Relaxed point defects in ZnP2 (C2/c)

Each is one defect in a periodic cell, named by the atoms that it adds and removes. Nearby atoms may have rearranged, and its site needn't be the most stable one. Unless it was free, the lattice is the bulk crystal's, which may come from another functional.

Zn in place of one P atom (P31Zn17, charge -2, atomic moments summing to 0.5 μB), relaxed in r2SCAN+rVV10:
48
Lattice="-2.6618 5.2904 -8.0535 -2.6618 -5.2904 -8.0535 -10.5827 0 -0.0071" pbc="T T T"
P -5.992 0.573 -14.063
P -11.298 0.687 -14.091
P -4.674 -0.723 -12.884
P -12.571 1.971 -12.845
Zn -7.35 1.966 -12.689
Zn -9.984 -0.606 -12.599
Zn -13.957 0.622 -11.518
Zn -6 -1.974 -11.437
P -11.345 -1.998 -11.302
P -8.625 0.693 -11.252
P -10.051 -3.316 -10.1
P -4.605 -3.339 -10.061
P -4.726 1.953 -10.053
P -12.616 -0.718 -10.039
P -7.301 -0.574 -10.026
P -9.875 1.987 -10.013
P -11.314 -4.632 -8.88
P -3.312 -2.07 -8.822
P -5.96 0.64 -8.774
P -8.569 3.278 -8.786
Zn -8.658 -1.987 -8.673
Zn -5.949 -4.675 -8.597
Zn -11.242 0.657 -8.578
Zn -3.322 3.279 -8.642
Zn -4.624 -0.757 -7.479
Zn -9.95 4.672 -7.506
Zn -12.569 -3.361 -7.43
Zn -7.23 1.973 -7.385
P -7.348 -3.322 -7.286
P -12.554 2.009 -7.287
P -9.927 -0.707 -7.221
P -4.645 4.572 -7.206
P -6.031 -2.019 -6.1
P -11.288 3.347 -6.117
P -11.21 -2.024 -5.995
P -8.611 0.576 -6.018
Zn -3.403 0.707 -6.038
P -5.961 3.354 -5.92
P -7.289 -0.721 -4.842
Zn -10 1.982 -4.657
P -4.706 2.055 -4.698
Zn -2.029 -0.765 -4.594
Zn -6.011 0.655 -3.464
Zn -8.585 -1.988 -3.411
P -11.299 0.643 -3.297
P -3.361 -2.045 -3.227
P -9.974 -0.603 -2.057
P -4.648 -0.721 -2.012

P in place of one Zn atom (P33Zn15, charge +3), relaxed in r2SCAN+rVV10:
48
Lattice="-2.6618 5.2904 -8.0535 -2.6618 -5.2904 -8.0535 -10.5827 0 -0.0071" pbc="T T T"
P -5.964 0.576 -14.085
P -11.281 0.723 -14.08
P -4.664 -0.716 -12.883
P -12.524 1.985 -12.756
Zn -7.353 1.984 -12.782
Zn -9.934 -0.607 -12.61
Zn -5.945 -1.982 -11.464
Zn -13.894 0.565 -11.543
P -11.319 -2.019 -11.347
P -8.583 0.729 -11.273
P -9.989 -3.302 -10.143
P -12.58 -0.744 -10.081
P -7.327 -0.605 -10.079
P -4.676 1.925 -10.134
P -4.608 -3.354 -10.044
P -9.855 1.992 -10
P -11.232 -4.549 -8.85
P -3.292 -2.046 -8.855
P -6.027 0.703 -8.91
P -8.527 3.299 -8.842
Zn -8.735 -1.945 -8.664
Zn -3.419 3.345 -8.728
Zn -5.976 -4.669 -8.608
Zn -11.271 0.628 -8.634
Zn -4.727 -0.692 -7.606
Zn -9.924 4.669 -7.512
Zn -12.589 -3.32 -7.411
Zn -7.242 1.986 -7.435
P -7.374 -3.288 -7.321
P -12.667 1.997 -7.299
P -4.631 4.599 -7.2
P -9.986 -0.632 -7.144
P -3.499 0.816 -6.223
P -6.048 -1.992 -6.146
P -11.348 3.301 -6.13
P -8.573 0.609 -6.04
P -5.906 3.309 -6
P -11.21 -1.976 -5.871
P -7.287 -0.711 -4.865
P -4.602 1.996 -4.787
Zn -9.965 1.965 -4.706
P -1.86 -0.696 -4.421
Zn -5.979 0.62 -3.514
Zn -8.502 -1.975 -3.388
P -3.285 -2.047 -3.322
P -11.153 0.627 -3.198
P -4.6 -0.702 -2.073
P -9.844 -0.625 -1.954

P in place of one Zn atom (P33Zn15, charge -1), relaxed in r2SCAN+rVV10:
48
Lattice="-2.6618 5.2904 -8.0535 -2.6618 -5.2904 -8.0535 -10.5827 0 -0.0071" pbc="T T T"
P -11.197 0.608 -14.077
P -5.951 0.602 -14.088
P -4.666 -0.725 -12.898
P -12.445 1.938 -12.878
Zn -7.345 2.018 -12.76
Zn -9.943 -0.66 -12.586
Zn -13.887 0.642 -11.605
Zn -5.899 -2.073 -11.489
P -11.377 -2.039 -11.32
P -8.61 0.713 -11.282
P -4.681 2.125 -10.282
P -9.993 -3.275 -10.109
P -12.611 -0.708 -10.07
P -7.265 -0.583 -10.139
P -4.528 -3.34 -10.007
P -9.88 1.961 -9.998
P -5.969 0.783 -9.029
P -3.242 -2.034 -8.779
P -8.57 3.264 -8.818
P -11.145 -4.558 -8.748
Zn -8.641 -1.924 -8.686
Zn -3.356 3.324 -8.653
Zn -5.94 -4.64 -8.626
Zn -11.263 0.584 -8.569
Zn -4.766 -0.676 -7.69
Zn -7.227 1.972 -7.451
Zn -9.905 4.573 -7.436
P -7.369 -3.338 -7.336
Zn -12.436 -3.243 -7.334
P -12.711 1.912 -7.288
P -9.919 -0.71 -7.197
P -4.632 4.63 -7.234
P -6.069 -2 -6.172
P -3.626 0.71 -6.161
P -11.356 3.201 -6.067
P -8.592 0.609 -6.042
P -5.972 3.392 -6.009
P -11.11 -1.964 -5.831
P -7.312 -0.718 -4.872
P -4.695 2.043 -4.844
Zn -10.055 1.825 -4.576
P -2.39 -0.117 -4.444
Zn -6.027 0.663 -3.516
Zn -8.554 -2.004 -3.379
P -3.405 -1.783 -3.402
P -11.235 0.459 -3.087
P -4.696 -0.651 -2.024
P -9.76 -0.614 -1.843

P in place of one Zn atom (P33Zn15, charge -3), loosely relaxed in r2SCAN+rVV10:
48
Lattice="-2.6618 5.2904 -8.0535 -2.6618 -5.2904 -8.0535 -10.5827 0 -0.0071" pbc="T T T"
P -5.948 0.565 -14.109
P -11.232 0.644 -14.031
P -4.637 -0.737 -12.919
P -12.552 1.959 -12.824
Zn -7.22 2.033 -12.679
Zn -9.925 -0.615 -12.562
Zn -5.912 -2.08 -11.522
Zn -13.923 0.607 -11.497
P -11.316 -2.055 -11.305
P -8.533 0.7 -11.257
P -9.955 -3.334 -10.107
P -4.513 -3.343 -10.074
P -12.568 -0.738 -10.061
P -7.298 -0.676 -10.054
P -4.779 1.862 -10.099
P -9.826 1.978 -10.024
P -8.457 3.279 -8.889
P -3.209 -2.094 -8.801
P -5.957 0.532 -8.825
Zn -3.421 3.307 -8.777
P -11.133 -4.602 -8.745
Zn -5.947 -4.636 -8.682
Zn -8.702 -1.974 -8.612
Zn -11.212 0.603 -8.595
Zn -4.686 -0.832 -7.543
Zn -7.232 1.913 -7.47
Zn -9.821 4.572 -7.469
P -12.631 2.048 -7.422
P -7.353 -3.352 -7.292
Zn -12.409 -3.262 -7.308
P -4.646 4.629 -7.286
P -10.002 -0.736 -7.13
P -3.57 0.888 -6.301
P -6.044 -2.075 -6.061
P -11.294 3.231 -6.101
P -6.045 3.446 -6.067
P -8.599 0.572 -6.043
P -11.296 -1.876 -5.689
P -4.725 2.107 -4.932
P -7.311 -0.74 -4.849
P -2.613 0.107 -4.594
Zn -10.016 1.86 -4.596
Zn -5.941 0.63 -3.568
P -3.131 -1.781 -3.521
Zn -8.595 -2.002 -3.354
P -11.268 0.466 -3.247
P -4.557 -0.695 -2.171
P -9.824 -0.55 -1.896

P in place of one Zn atom (P33Zn15, charge +2, atomic moments summing to 0.5 μB), loosely relaxed in r2SCAN+rVV10:
48
Lattice="-2.6618 5.2904 -8.0535 -2.6618 -5.2904 -8.0535 -10.5827 0 -0.0071" pbc="T T T"
P -5.974 0.571 -14.089
P -11.288 0.73 -14.081
P -4.66 -0.717 -12.908
P -12.526 1.988 -12.756
Zn -7.338 1.977 -12.77
Zn -9.95 -0.59 -12.608
Zn -5.954 -1.984 -11.488
Zn -13.902 0.563 -11.545
P -11.318 -2.019 -11.341
P -8.591 0.733 -11.266
P -9.998 -3.31 -10.14
P -4.606 -3.344 -10.058
P -12.58 -0.745 -10.08
P -7.331 -0.607 -10.087
P -4.671 1.926 -10.13
P -9.852 1.995 -9.993
P -6.027 0.69 -8.91
P -11.246 -4.558 -8.843
P -3.292 -2.043 -8.846
P -8.525 3.315 -8.841
Zn -8.725 -1.961 -8.665
Zn -3.405 3.318 -8.68
Zn -5.969 -4.657 -8.606
Zn -11.262 0.617 -8.619
Zn -4.729 -0.69 -7.604
Zn -9.927 4.663 -7.51
Zn -12.588 -3.32 -7.408
Zn -7.241 1.991 -7.444
P -7.371 -3.29 -7.32
P -12.643 1.99 -7.322
P -4.647 4.607 -7.227
P -9.975 -0.657 -7.147
P -3.514 0.828 -6.218
P -6.037 -2.005 -6.135
P -11.328 3.28 -6.118
P -8.566 0.595 -6.041
P -5.953 3.359 -5.997
P -11.196 -1.984 -5.868
P -7.276 -0.711 -4.867
P -4.642 2.035 -4.83
Zn -9.957 1.957 -4.703
P -1.857 -0.692 -4.42
Zn -5.97 0.641 -3.525
Zn -8.498 -1.973 -3.383
P -3.279 -2.044 -3.305
P -11.147 0.618 -3.192
P -4.596 -0.687 -2.08
P -9.854 -0.642 -1.948

P in place of one Zn atom (P33Zn15, charge -2, atomic moments summing to 0.5 μB), loosely relaxed in r2SCAN+rVV10:
48
Lattice="-2.6618 5.2904 -8.0535 -2.6618 -5.2904 -8.0535 -10.5827 0 -0.0071" pbc="T T T"
P -11.195 0.611 -14.06
P -5.938 0.58 -14.107
P -4.642 -0.728 -12.903
P -12.473 1.931 -12.854
Zn -7.277 2.018 -12.731
Zn -9.921 -0.645 -12.571
Zn -5.906 -2.075 -11.511
Zn -13.889 0.622 -11.542
P -11.343 -2.051 -11.318
P -8.557 0.702 -11.269
P -4.707 1.972 -10.172
P -4.518 -3.35 -10.059
P -9.976 -3.299 -10.104
P -12.587 -0.734 -10.067
P -7.271 -0.635 -10.09
P -9.85 1.954 -10.01
P -5.944 0.645 -8.918
P -8.513 3.269 -8.863
P -3.227 -2.074 -8.795
P -11.131 -4.588 -8.746
Zn -5.939 -4.634 -8.665
Zn -3.382 3.318 -8.713
Zn -8.667 -1.953 -8.646
Zn -11.249 0.587 -8.576
Zn -4.722 -0.767 -7.605
Zn -7.226 1.938 -7.473
Zn -9.855 4.565 -7.45
P -12.668 1.989 -7.351
Zn -12.415 -3.254 -7.331
P -7.354 -3.35 -7.317
P -4.639 4.631 -7.264
P -9.96 -0.728 -7.162
P -3.599 0.813 -6.238
P -6.057 -2.045 -6.115
P -11.317 3.219 -6.077
P -8.594 0.591 -6.045
P -6.007 3.414 -6.043
P -11.177 -1.946 -5.763
P -7.308 -0.728 -4.863
P -4.714 2.073 -4.889
P -2.485 -0.026 -4.581
Zn -10.034 1.832 -4.582
P -3.306 -1.752 -3.478
Zn -5.999 0.657 -3.534
Zn -8.562 -2.009 -3.366
P -11.253 0.442 -3.175
P -4.645 -0.657 -2.096
P -9.785 -0.589 -1.872

One interstitial Zn atom (P80Zn41, charge +2), relaxed in r2SCAN+rVV10:
121
Lattice="7.9209 5.2904 -8.0464 -2.6296 10.5807 8.05 7.9531 -10.5807 8.0571" pbc="T T T"
P 7.26 5.888 -6.04
P 8.57 4.582 -4.86
Zn 7.304 3.324 -3.399
P 7.196 8.602 -3.302
P 9.92 0.709 -3.2
P 4.638 6.014 -3.19
P 3.252 2 -2.065
P 8.504 7.287 -2.118
P 11.229 -0.589 -2.01
P 5.942 4.7 -2.013
P 5.944 9.871 -2.003
P 8.647 1.989 -1.947
P 1.97 0.712 -0.833
P 12.558 0.696 -0.829
P 7.252 6.01 -0.838
P 9.962 3.286 -0.743
P 4.671 8.59 -0.739
Zn 9.87 -1.958 -0.626
Zn 4.581 3.347 -0.614
Zn 7.287 0.631 -0.533
Zn 7.281 11.215 -0.538
Zn 3.287 -0.618 0.54
Zn 8.542 4.636 0.499
Zn 3.294 9.954 0.548
Zn 11.259 1.931 0.615
Zn 0.703 1.968 0.633
Zn 5.984 7.258 0.628
P 11.192 -3.286 0.737
P 5.896 2 0.739
P 5.9 12.578 0.743
P 8.598 -0.702 0.832
P 3.3 4.604 0.833
P 1.922 -1.99 1.934
P 12.499 -1.991 1.946
P 7.209 3.295 1.942
P 1.936 8.584 1.948
P 9.933 -4.57 2.019
P 9.913 0.588 2.022
P 4.63 0.713 2.006
P 4.631 5.889 2.013
P 9.876 6.028 1.967
P 4.632 11.292 2.01
P 7.333 -1.99 2.084
P 2.043 3.299 2.08
P 7.331 8.581 2.086
P 11.23 -0.711 3.201
P 5.943 4.586 3.191
P 8.652 -3.29 3.279
P 3.356 1.99 3.272
P 8.642 7.286 3.303
P 3.364 12.576 3.279
Zn 3.257 -3.314 3.388
Zn 13.845 -3.316 3.387
Zn 8.522 1.942 3.381
Zn 3.283 7.263 3.392
Zn 11.288 -5.88 3.486
Zn 5.959 -0.623 3.478
Zn 0.694 4.663 3.489
Zn 5.965 9.965 3.493
Zn 11.233 4.495 3.623
Zn 1.96 0.629 4.538
Zn 7.28 -4.653 4.562
Zn 12.546 0.589 4.582
Zn 4.667 3.323 4.636
Zn 7.243 5.907 4.572
Zn 2 11.221 4.582
Zn 9.968 -1.974 4.664
Zn -0.593 8.582 4.664
Zn 9.957 8.621 4.663
P 9.922 -7.214 4.829
P 4.579 -1.991 4.759
P 9.802 3.236 4.824
P 2.002 6.013 4.84
P 4.584 8.598 4.77
P 7.274 0.694 4.858
P 5.886 -3.296 5.958
P 3.288 -0.723 6.015
P 8.604 -0.587 6.04
P 11.187 1.972 5.987
P 3.325 4.718 6.01
P 5.901 7.299 5.968
P 3.322 9.877 6.047
P 8.591 -5.971 6.068
P 11.311 -3.291 6.118
P 6.03 2.013 6.094
P 8.584 4.59 6.063
P 0.742 7.279 6.117
P 11.31 7.291 6.098
P 9.922 0.692 7.24
P 4.626 6.014 7.216
P 7.336 -7.293 7.306
P 7.327 3.297 7.328
Zn 1.834 3.441 7.299
P 2.043 8.599 7.309
Zn 7.248 -1.977 7.372
Zn 4.626 0.645 7.392
Zn 12.527 3.313 7.432
Zn 9.939 -4.632 7.535
Zn 9.949 5.912 7.523
Zn 5.944 -5.925 8.591
Zn 5.979 4.72 8.573
Zn 8.69 1.998 8.677
P 3.176 2.097 8.666
Zn 3.359 7.274 8.678
P 8.536 -3.263 8.813
P 5.978 -0.703 8.933
P 0.665 4.603 8.9
P 11.272 4.591 8.884
P 4.558 3.349 9.95
P 7.306 -4.604 10.061
P 7.379 0.594 10.106
Zn 4.498 0.754 10.14
P 10.007 3.309 10.145
P 2.003 5.893 10.061
P 4.717 -2.091 10.174
P 8.651 -0.729 11.291
P 3.305 4.597 11.263
P 6.051 -3.356 11.368
Zn 6.069 2.019 11.553
P 4.666 0.681 12.914
P 6.003 -0.613 14.092

Zn in place of one P atom (P79Zn41, charge -1), relaxed in r2SCAN+rVV10:
120
Lattice="7.9209 5.2904 -8.0464 -2.6296 10.5807 8.05 7.9531 -10.5807 8.0571" pbc="T T T"
P 7.259 5.871 -6.059
P 8.566 4.573 -4.863
Zn 7.256 3.288 -3.446
P 7.26 8.644 -3.397
P 4.584 5.945 -3.321
P 9.909 0.761 -3.158
P 8.658 7.453 -2.222
P 3.213 1.945 -2.09
P 5.785 4.565 -2.148
P 11.235 -0.544 -1.985
P 5.988 9.802 -2.025
P 8.61 2.047 -1.927
Zn 7.273 5.983 -1.193
P 1.945 0.673 -0.844
P 12.505 0.785 -0.793
Zn 4.542 3.286 -0.67
P 9.8 3.473 -0.7
P 4.9 8.356 -0.744
Zn 9.88 -1.943 -0.622
Zn 7.286 0.64 -0.538
Zn 7.306 11.165 -0.547
Zn 3.288 -0.622 0.536
Zn 3.434 9.808 0.475
Zn 0.702 1.966 0.621
Zn 11.184 2.091 0.617
P 11.194 -3.296 0.732
P 5.907 2.011 0.733
Zn 8.328 4.941 0.694
P 5.922 12.55 0.729
P 8.601 -0.688 0.841
P 3.331 4.568 0.83
Zn 6.314 6.96 0.777
P 1.929 -2.001 1.938
P 12.514 -1.987 1.926
P 1.957 8.566 1.913
P 9.895 -4.579 1.978
P 9.924 0.609 2.013
P 4.649 0.712 1.989
P 7.204 3.281 1.985
P 4.658 11.241 1.969
P 7.338 -1.979 2.097
P 2.049 3.293 2.07
P 4.636 5.846 2.05
P 9.948 6.033 2.072
P 7.376 8.602 2.146
P 11.249 -0.702 3.18
P 3.365 12.519 3.223
P 8.665 -3.293 3.279
P 3.379 1.984 3.251
P 5.935 4.55 3.258
Zn 11.209 -5.944 3.417
Zn 3.275 -3.303 3.41
Zn 13.867 -3.328 3.389
Zn 8.558 1.959 3.413
Zn 0.701 4.737 3.424
Zn 3.287 7.255 3.399
P 8.691 7.31 3.359
Zn 5.956 -0.613 3.5
Zn 11.266 4.671 3.514
Zn 5.99 9.992 3.51
Zn 1.979 0.652 4.514
Zn 1.973 11.192 4.542
Zn 7.278 -4.649 4.576
Zn 12.585 0.581 4.573
Zn 7.281 5.907 4.572
Zn -0.607 8.593 4.628
Zn 10.021 -1.988 4.659
Zn 4.657 3.286 4.69
Zn 9.996 8.657 4.7
P 9.877 -7.3 4.772
P 4.554 -1.953 4.804
P 9.896 3.271 4.781
P 4.602 8.601 4.768
P 7.304 0.687 4.873
P 2.018 5.998 4.858
P 8.619 -5.999 6.04
P 5.883 -3.273 5.975
P 8.626 -0.632 6.032
P 11.212 1.954 5.97
P 8.62 4.557 6.044
P 5.931 7.307 5.964
P 3.316 9.878 6.03
P 11.389 -3.345 6.087
P 3.268 -0.651 6.054
P 6.029 1.967 6.125
P 3.342 4.717 6.055
P 0.734 7.276 6.103
P 11.327 7.293 6.123
P 9.995 0.612 7.227
P 4.658 6.022 7.21
P 7.335 -7.262 7.319
P 7.355 3.266 7.315
P 2.046 8.588 7.299
Zn 7.246 -1.957 7.419
Zn 12.538 3.287 7.422
Zn 1.963 3.355 7.407
Zn 9.993 -4.676 7.5
Zn 4.643 0.627 7.539
Zn 9.955 5.906 7.51
Zn 5.929 -5.872 8.572
Zn 8.704 1.911 8.649
Zn 5.947 4.66 8.565
Zn 3.38 7.271 8.677
P 8.59 -3.286 8.752
P 3.268 2.014 8.81
P 5.975 -0.709 8.888
P 0.707 4.589 8.914
P 11.27 4.564 8.866
P 7.307 -4.548 10.021
P 4.596 3.308 10.001
P 4.699 -1.98 10.143
P 7.309 0.585 10.058
P 10.002 3.262 10.104
P 2.018 5.911 10.077
P 8.628 -0.732 11.222
P 6.019 -3.309 11.317
P 3.334 4.606 11.256
Zn 5.935 1.958 11.447
P 4.664 0.701 12.916
P 5.968 -0.628 14.081
